Relaxed surfaces of MnFe2Co3 (P4/mmm)

Miller indices refer to the conventional cell with roughly a = 2.9 Å, c = 8.6 Å. A slab's termination, or an adsorbate's site, needn't be the most stable one. Unless it was free, the lattice is the bulk crystal's, which may come from another functional.

A (110) slab with S added as an adsorbate (Co30Fe20Mn10S, net moment 145.4 μB), relaxed in r2SCAN with the first 36 atoms held:
61
Lattice="8.0369 0 0 0 8.5562 0 0 0 22.3169" pbc="T T F"
Mn 0 0 5.843
Mn 4.018 0 5.843
Co 2.009 1.528 5.893
Co 6.028 1.528 5.893
Co 2.009 7.028 5.893
Co 6.028 7.028 5.893
Fe 0 2.889 5.951
Fe 4.018 2.889 5.951
Co 2.009 4.278 5.966
Co 6.028 4.278 5.966
Fe 0 5.667 5.951
Fe 4.018 5.667 5.951
Mn 2.009 0 7.862
Mn 6.028 0 7.862
Co 0 1.492 7.894
Co 4.018 1.492 7.894
Fe 2.009 2.846 7.9
Fe 6.028 2.846 7.9
Co 0 4.278 7.92
Co 4.018 4.278 7.92
Fe 2.009 5.71 7.9
Fe 6.028 5.71 7.9
Co 0 7.064 7.894
Co 4.018 7.064 7.894
Mn 0 0 9.908
Mn 4.018 0 9.908
Co 2.009 1.485 9.908
Co 6.028 1.485 9.908
Fe 0 2.843 9.908
Fe 4.018 2.843 9.908
Co 2.009 4.278 9.908
Co 6.028 4.278 9.908
Fe 0 5.713 9.908
Fe 4.018 5.713 9.908
Co 2.009 7.072 9.908
Co 6.028 7.072 9.908
Mn 2.009 0 11.925
Co 0.002 1.488 11.938
Co 4.017 1.488 11.938
Fe 2.009 2.848 11.901
Fe 6.028 2.844 11.915
Co 4.02 4.278 11.893
Co 8.035 4.278 11.893
Fe 2.009 5.708 11.901
Fe 6.028 5.712 11.915
Co 0.002 7.068 11.938
Co 4.017 7.068 11.938
Mn 6.028 0 11.972
Co 2.009 4.278 13.804
Co 6.028 4.278 13.843
Co 6.028 1.544 13.926
Fe 4.022 2.899 13.866
Fe 8.034 2.899 13.866
Fe 4.022 5.657 13.866
Fe 8.034 5.657 13.866
Co 6.028 7.012 13.926
Mn 4.051 0 14.042
Mn 8.004 0 14.042
Co 2.009 1.572 13.951
Co 2.009 6.984 13.951
S 2.009 0 15.454
